Relaxed crystal structures

Fe3Co2Al (P4/mmm), relaxed in r2SCAN:
{"group": "P4/mmm", "cell": {"a": 2.838, "c": 8.571}, "sites": [["Al", "1a", 0, 0, 0], ["Co", "2h", 0.5, 0.5, 0.1718], ["Fe", "2g", 0, 0, 0.3283], ["Fe", "1d", 0.5, 0.5, 0.5]]}

Fe5Co4Al (P4/m), relaxed in r2SCAN:
{"group": "P4/m", "cell": {"a": 6.349, "c": 2.827}, "sites": [["Al", "1a", 0, 0, 0], ["Co", "4k", 0.1022, 0.3069, 0.5], ["Fe", "4j", 0.3964, 0.1981, 0], ["Fe", "1d", 0.5, 0.5, 0.5]]}

Fe5Co4Al (R-3m), relaxed in r2SCAN:
{"group": "R-3m", "cell": {"a": 4.001, "c": 24.605}, "sites": [["Al", "3a", 0, 0, 0], ["Co", "6c", 0, 0, 0.1011], ["Fe", "6c", 0, 0, 0.2001], ["Co", "6c", 0, 0, 0.2986], ["Fe", "6c", 0, 0, 0.3989], ["Fe", "3b", 0, 0, 0.5]]}

Fe5Ni4Al (P4/m), relaxed in r2SCAN:
{"group": "P4/m", "cell": {"a": 5.999, "c": 3.206}, "sites": [["Al", "1a", 0, 0, 0], ["Ni", "4k", 0.0953, 0.3033, 0.5], ["Fe", "4j", 0.4001, 0.2015, 0], ["Fe", "1d", 0.5, 0.5, 0.5]]}

Fe5Co4Al (Amm2), relaxed in r2SCAN:
{"group": "Amm2", "cell": {"a": 2.83, "b": 4.002, "c": 20.124}, "sites": [["Al", "2a", 0, 0, 0], ["Fe", "2a", 0, 0, 0.1996], ["Fe", "2a", 0, 0, 0.4019], ["Fe", "2a", 0, 0, 0.5992], ["Fe", "2a", 0, 0, 0.8], ["Co", "2b", 0.5, 0, 0.1024], ["Fe", "2b", 0.5, 0, 0.3002], ["Co", "2b", 0.5, 0, 0.5009], ["Co", "2b", 0.5, 0, 0.6996], ["Co", "2b", 0.5, 0, 0.8981]]}

Fe5Co4Al (R3m), relaxed in r2SCAN:
{"group": "R3m", "cell": {"a": 4.001, "c": 24.641}, "sites": [["Al", "3a", 0, 0, 0], ["Fe", "3a", 0, 0, 0.1018], ["Fe", "3a", 0, 0, 0.2005], ["Co", "3a", 0, 0, 0.2982], ["Fe", "3a", 0, 0, 0.3995], ["Co", "3a", 0, 0, 0.5006], ["Fe", "3a", 0, 0, 0.6016], ["Co", "3a", 0, 0, 0.7015], ["Fe", "3a", 0, 0, 0.8009], ["Co", "3a", 0, 0, 0.8991]]}
